Relaxed surfaces of AcSrTiGaO6 (P21/m)

Miller indices refer to the conventional cell with roughly a = 5.5 Å, b = 5.5 Å, c = 7.8 Å, beta = 90.0°. A slab's termination, or an adsorbate's site, needn't be the most stable one. Unless it was free, the lattice is the bulk crystal's, which may come from another functional.

A (001) slab (4 Ac, 4 Ga, 24 O, 4 Sr and 4 Ti atoms), relaxed in r2SCAN with the first 20 atoms held:
40
Lattice="5.549 0 0 0 5.5582 0 0 0 29.6578" pbc="T T F"
O 4.162 1.261 11.836
Ac 1.387 1.387 11.84
Ac 4.162 4.171 11.84
O 1.387 4.297 11.844
O 0.01 2.787 13.679
O 2.765 2.787 13.679
Ga 4.162 1.391 13.834
Ti 1.387 4.171 13.893
O 0.009 5.546 13.871
O 2.766 5.546 13.871
Sr 1.387 1.382 15.771
O 4.162 1.53 15.78
O 1.387 4.028 15.765
Sr 4.162 4.176 15.773
O 2.783 0.012 17.674
O 5.54 0.012 17.674
Ti 4.162 1.387 17.652
Ga 1.387 4.167 17.711
O 2.784 2.771 17.866
O 5.539 2.771 17.866
O 1.387 4.049 7.829
O 4.162 1.501 7.879
Sr 1.387 1.457 8.069
Sr 4.162 4.135 8.071
Ti 4.162 1.379 9.735
Ga 1.387 4.177 9.745
O 2.784 0.018 9.805
O 5.539 0.018 9.805
O 2.788 2.772 9.959
O 5.535 2.772 9.959
O 4.162 1.275 19.677
O 1.387 4.263 19.739
Ac 1.387 1.409 19.763
Ac 4.162 4.164 19.764
O 0.011 2.783 21.549
O 2.764 2.783 21.549
Ga 4.162 1.386 21.595
Ti 1.387 4.212 21.607
O 0.012 5.539 21.666
O 2.763 5.539 21.666
